Relaxed structures: Imm2 SrSi6N8(100) on Cmcm SnSe(010)

2 cells of SrSi6N8(100) on 5 of SnSe(010), with [010] along [10-2]; the film is strained by +2.2% and −1.2% in the plane and −0.2% along its normal. The learned potential PET-MAD placed the film on the substrate, for up to three pairs of terminations. DFT then relaxed up to 6 Å on each side of the interface, with the rest of the substrate held and the rest of the film rigid, and the same atoms of each slab alone.

The interface (80 N, 40 Se, 60 Si, 40 Sn and 10 Sr atoms), relaxed in r2SCAN+rVV10:
230
Lattice="-8.4568 4.2553 0 -4.2284 -8.5105 0 0 0 56" pbc="T T F"
Sn -11.764 -4.422 6.551
Sn -7.536 -4.422 6.551
Sn -3.308 -4.422 6.551
Sn -7.536 -0.167 6.551
Sn -3.308 -0.167 6.551
Se -5.265 -6.454 6.797
Se -9.493 -2.199 6.797
Se -5.265 -2.199 6.797
Se -9.493 2.057 6.797
Se -5.265 2.057 6.797
Se -11.612 -4.332 9.252
Se -7.384 -4.332 9.252
Se -3.156 -4.332 9.252
Se -7.384 -0.076 9.252
Se -3.156 -0.076 9.252
Sn -5.438 -6.571 9.5
Sn -9.666 -2.316 9.5
Sn -5.438 -2.316 9.5
Sn -1.209 -2.316 9.5
Sn -5.438 1.939 9.5
Sn -7.4 -6.383 12.488
Sn -3.171 -6.383 12.488
Sn -7.4 -2.128 12.488
Sn -3.171 -2.128 12.488
Sn -7.4 2.128 12.488
Se -9.514 -4.255 12.734
Se -5.285 -4.255 12.734
Se -9.514 0 12.734
Se -5.285 0 12.734
Se -1.057 0 12.734
Se -7.4 -6.383 15.194
Se -3.171 -6.383 15.194
Se -7.4 -2.128 15.194
Se -3.171 -2.128 15.194
Se -7.4 2.128 15.194
Sn -9.514 -4.255 15.44
Sn -5.285 -4.255 15.44
Sn -9.514 0 15.44
Sn -5.285 0 15.44
Sn -1.057 0 15.44
Sn -11.628 -4.255 18.356
Sn -7.4 -4.255 18.356
Sn -3.171 -4.255 18.356
Sn -7.4 0 18.356
Sn -3.171 0 18.356
Se -5.285 -6.383 18.603
Se -9.514 -2.128 18.603
Se -5.285 -2.128 18.603
Se -1.057 -2.128 18.603
Se -5.286 2.128 18.603
Se -11.628 -4.255 21.062
Se -7.4 -4.255 21.062
Se -3.171 -4.255 21.062
Se -7.4 0 21.062
Se -3.171 0 21.062
Sn -5.285 -6.383 21.308
Sn -9.514 -2.128 21.308
Sn -5.285 -2.128 21.308
Sn -1.057 -2.128 21.308
Sn -5.286 2.128 21.308
Sn -2.932 -3.138 24.03
Sn -3.088 1.456 23.981
Se -5.269 -4.537 24.112
Sn -6.843 -2.258 24.3
Se -1.005 -0.223 24.285
Se -9.746 -0.839 24.84
Se -9.564 -4.709 24.918
Se -5.11 -0.198 25.194
Sn -11.307 -2.866 25.625
Sn -6.859 1.803 25.811
Se -6.889 -6.783 26.812
Sn -4.773 -5.015 26.892
Se -2.946 -2.582 26.938
Se -6.906 -2.803 27.025
Sn -1.05 -0.509 27.009
Sn -5.094 -1.449 28.255
Sn -9.484 0.237 28.475
Se -6.207 2.308 28.495
Se -10.188 -2.391 28.633
Sn -8.022 -5.423 28.76
N -4.783 -5.31 29.338
N -2.439 -0.91 29.415
Si -3.245 -5.557 30.009
Si -5.918 -4.284 30.027
Si -3.72 -0.014 30.011
N -5.588 -2.618 30.118
N -2.248 -4.193 30.228
Si -1.081 -1.08 30.288
N -3.499 1.638 30.266
N -8.206 4.111 30.38
Si -4.673 -2.245 31.539
Si -4.481 -7.594 31.598
Si -6.686 -6.536 31.592
N -3.342 -6.289 31.62
N -6.439 -4.807 31.616
Si -2.508 -3.265 31.607
N -4.382 -0.531 31.56
Sr -6.732 1.595 31.636
N -1.227 -2.082 31.669
Sr -8.96 -2.837 31.806
N -5.58 -2.552 33.003
N -4.312 -8.451 33.141
N -2.192 -4.209 33.067
N -3.395 1.676 33.054
Si -3.259 -5.567 33.213
N -9.991 -5.128 33.196
Si -5.948 -4.24 33.2
N -7.916 -0.899 33.19
Si -3.855 -0.001 33.174
Si -1.136 -1.323 33.258
Si -8.515 -5.606 33.91
N -4.733 -5.159 33.913
Si -11.233 -4.218 33.935
Si -6.435 -1.332 33.899
N -2.653 -0.952 33.874
Si -9.133 0.037 33.913
N -7.458 -4.239 34.087
N -10.788 -2.539 34.085
N -5.356 0.023 34.075
N -8.689 1.708 34.113
Sr -5.688 -7.111 35.521
Si -7.723 -3.3 35.522
Sr -3.573 -2.856 35.521
Si -9.878 -2.228 35.528
N -6.534 -2.041 35.525
N -9.572 -0.517 35.524
Si -5.608 0.955 35.522
Si -7.763 2.028 35.528
N -4.42 2.214 35.525
N -7.458 3.739 35.524
N -7.431 -4.243 36.955
N -10.8 -2.555 36.962
N -5.316 0.012 36.955
N -8.685 1.701 36.962
Si -8.518 -5.592 37.128
Si -11.211 -4.238 37.131
Si -6.404 -1.337 37.128
Si -9.097 0.017 37.131
N -4.709 -5.167 37.153
N -2.594 -0.911 37.153
Si -3.237 -5.594 37.842
N -9.99 -5.171 37.818
Si -5.926 -4.233 37.842
Si -1.123 -1.339 37.842
N -7.876 -0.915 37.818
Si -3.812 0.022 37.842
N -2.148 -4.249 38.014
N -5.513 -2.55 38.014
N -0.033 0.006 38.014
N -3.399 1.705 38.014
Si -4.551 -7.555 39.444
N -3.363 -6.297 39.448
N -6.401 -4.772 39.447
Si -2.437 -3.3 39.444
Sr -8.859 -2.856 39.444
N -1.249 -2.041 39.448
N -4.287 -0.517 39.447
Sr -6.745 1.4 39.444
Si -6.706 -6.483 39.45
Si -4.592 -2.228 39.45
N -2.145 -4.243 40.878
N -5.514 -2.555 40.885
N -0.031 0.012 40.878
N -3.4 1.701 40.885
Si -3.233 -5.592 41.051
N -9.994 -5.167 41.075
Si -5.926 -4.238 41.053
Si -1.119 -1.337 41.051
N -7.88 -0.911 41.075
Si -3.812 0.017 41.053
N -4.704 -5.171 41.741
N -2.59 -0.915 41.741
Si -8.523 -5.594 41.765
Si -11.212 -4.233 41.764
Si -6.409 -1.339 41.765
Si -9.098 0.022 41.764
N -7.433 -4.249 41.937
N -10.798 -2.55 41.936
N -5.319 0.006 41.937
N -8.684 1.705 41.936
Sr -5.688 -7.111 43.367
Si -7.723 -3.3 43.367
Sr -3.573 -2.856 43.367
Si -9.878 -2.228 43.373
N -6.534 -2.041 43.37
N -9.572 -0.517 43.369
Si -5.608 0.955 43.367
Si -7.763 2.028 43.373
N -4.42 2.214 43.37
N -7.458 3.739 43.369
N -7.446 -4.232 44.806
N -10.78 -2.558 44.814
N -5.332 0.023 44.806
N -8.666 1.697 44.814
Si -8.502 -5.605 44.969
N -4.727 -5.205 45.043
Si -11.234 -4.233 44.97
Si -6.388 -1.35 44.969
N -2.612 -0.95 45.043
Si -9.12 0.023 44.97
Si -3.235 -5.605 45.697
N -9.975 -5.134 45.681
Si -5.936 -4.242 45.691
Si -1.121 -1.35 45.697
N -7.861 -0.879 45.681
Si -3.822 0.013 45.691
N -5.509 -2.562 45.845
N -3.395 1.694 45.845
N -2.155 -4.249 45.851
N -0.041 0.006 45.851
Sr -8.807 -2.832 47.006
Sr -6.693 1.423 47.006
N -3.318 -6.37 47.304
N -6.504 -4.77 47.298
N -1.204 -2.115 47.304
N -4.39 -0.514 47.298
Si -4.506 -7.642 47.386
Si -6.806 -6.484 47.386
Si -2.392 -3.387 47.386
Si -4.692 -2.229 47.386
Si -3.341 -5.359 48.709
Si -5.681 -4.174 48.699
N -5.747 -2.54 48.685
Si -1.227 -1.104 48.709
N -10.471 -0.15 48.694
Si -3.567 0.081 48.699
N -3.633 1.715 48.685
N -8.357 4.106 48.694
N -4.778 -5.287 49.492
N -2.664 -1.032 49.492

The strained slab of Imm2 SrSi6N8(100) alone (80 N, 60 Si and 10 Sr atoms), relaxed in r2SCAN+rVV10:
150
Lattice="-8.4568 4.2553 0 -4.2284 -8.5105 0 0 0 33.6" pbc="T T F"
N -4.728 -5.251 6.734
N -2.613 -0.995 6.734
Si -3.314 -5.356 7.546
Si -5.654 -4.179 7.547
Si -1.2 -1.101 7.546
Si -3.54 0.076 7.547
N -5.734 -2.544 7.585
N -10.423 -0.171 7.579
N -3.619 1.712 7.585
N -8.309 4.084 7.58
Si -4.499 -7.649 8.861
Si -6.762 -6.51 8.861
Si -2.385 -3.393 8.861
Si -4.648 -2.254 8.861
N -3.329 -6.365 8.957
N -6.447 -4.801 8.959
N -1.215 -2.11 8.957
N -4.332 -0.545 8.959
Sr -8.782 -2.819 9.193
Sr -6.669 1.437 9.193
N -2.149 -4.253 10.409
N -5.473 -2.579 10.412
N -0.034 0.002 10.409
N -3.359 1.677 10.412
Si -3.221 -5.615 10.561
N -9.961 -5.158 10.559
Si -5.908 -4.258 10.561
Si -1.107 -1.359 10.561
N -7.846 -0.902 10.559
Si -3.794 -0.003 10.561
N -4.705 -5.214 11.241
N -2.591 -0.959 11.241
Si -8.482 -5.619 11.268
Si -11.215 -4.246 11.268
Si -6.367 -1.364 11.268
Si -9.101 0.009 11.268
N -7.429 -4.242 11.435
N -10.757 -2.573 11.436
N -5.315 0.013 11.435
N -8.643 1.683 11.436
Sr -5.668 -7.125 12.874
Si -7.703 -3.314 12.874
Sr -3.553 -2.87 12.874
Si -9.858 -2.242 12.88
N -6.514 -2.055 12.878
N -9.552 -0.531 12.877
Si -5.588 0.941 12.874
Si -7.743 2.014 12.88
N -4.4 2.2 12.878
N -7.438 3.725 12.877
N -7.411 -4.257 14.308
N -10.78 -2.569 14.315
N -5.296 -0.002 14.308
N -8.665 1.687 14.315
Si -8.498 -5.606 14.481
N -4.689 -5.181 14.505
Si -11.191 -4.252 14.483
Si -6.384 -1.351 14.481
N -2.574 -0.925 14.505
Si -9.077 0.003 14.483
Si -3.217 -5.608 15.195
N -9.97 -5.185 15.171
Si -5.906 -4.247 15.195
Si -1.103 -1.353 15.195
N -7.856 -0.929 15.171
Si -3.792 0.008 15.195
N -2.128 -4.263 15.367
N -5.493 -2.564 15.366
N -0.013 -0.008 15.367
N -3.379 1.691 15.366
Si -4.531 -7.569 16.797
Si -6.686 -6.497 16.803
N -3.343 -6.311 16.801
N -6.381 -4.786 16.799
Si -2.417 -3.314 16.797
Sr -8.839 -2.87 16.797
Si -4.572 -2.242 16.803
N -1.229 -2.055 16.801
N -4.267 -0.531 16.799
Sr -6.725 1.385 16.797
N -2.125 -4.257 18.231
N -5.494 -2.569 18.238
N -0.011 -0.002 18.231
N -3.38 1.687 18.238
Si -3.213 -5.606 18.404
N -9.974 -5.181 18.428
Si -5.906 -4.252 18.406
Si -1.099 -1.351 18.404
N -7.86 -0.925 18.428
Si -3.792 0.003 18.406
Si -8.503 -5.608 19.118
N -4.684 -5.185 19.094
Si -11.192 -4.247 19.117
Si -6.389 -1.353 19.118
N -2.57 -0.929 19.094
Si -9.078 0.008 19.117
N -7.413 -4.263 19.289
N -10.778 -2.564 19.289
N -5.299 -0.008 19.289
N -8.664 1.691 19.289
Sr -5.668 -7.125 20.719
Si -7.703 -3.314 20.72
Sr -3.553 -2.87 20.719
Si -9.858 -2.242 20.726
N -6.514 -2.055 20.723
N -9.552 -0.531 20.722
Si -5.588 0.941 20.72
Si -7.743 2.014 20.726
N -4.4 2.2 20.723
N -7.438 3.725 20.722
N -7.426 -4.246 22.158
N -10.76 -2.572 22.167
N -5.312 0.009 22.158
N -8.646 1.683 22.167
Si -8.482 -5.619 22.322
Si -11.214 -4.247 22.322
Si -6.368 -1.364 22.322
Si -9.1 0.009 22.322
N -4.707 -5.219 22.396
N -2.592 -0.964 22.396
N -9.955 -5.148 23.034
Si -5.916 -4.256 23.044
N -7.841 -0.893 23.034
Si -3.802 -0.001 23.044
Si -3.215 -5.619 23.05
Si -1.101 -1.364 23.05
N -2.135 -4.263 23.203
N -5.489 -2.576 23.198
N -0.021 -0.008 23.203
N -3.375 1.68 23.198
Sr -8.787 -2.846 24.358
Sr -6.673 1.409 24.358
Si -4.486 -7.656 24.738
Si -6.786 -6.498 24.739
N -3.298 -6.384 24.657
N -6.484 -4.784 24.651
Si -2.372 -3.401 24.738
Si -4.672 -2.243 24.739
N -1.184 -2.129 24.657
N -4.37 -0.528 24.651
N -5.727 -2.554 26.038
N -10.451 -0.164 26.047
N -3.613 1.701 26.038
N -8.337 4.092 26.047
Si -3.321 -5.373 26.062
Si -5.661 -4.188 26.051
Si -1.207 -1.118 26.062
Si -3.546 0.067 26.051
N -4.758 -5.301 26.845
N -2.644 -1.046 26.845
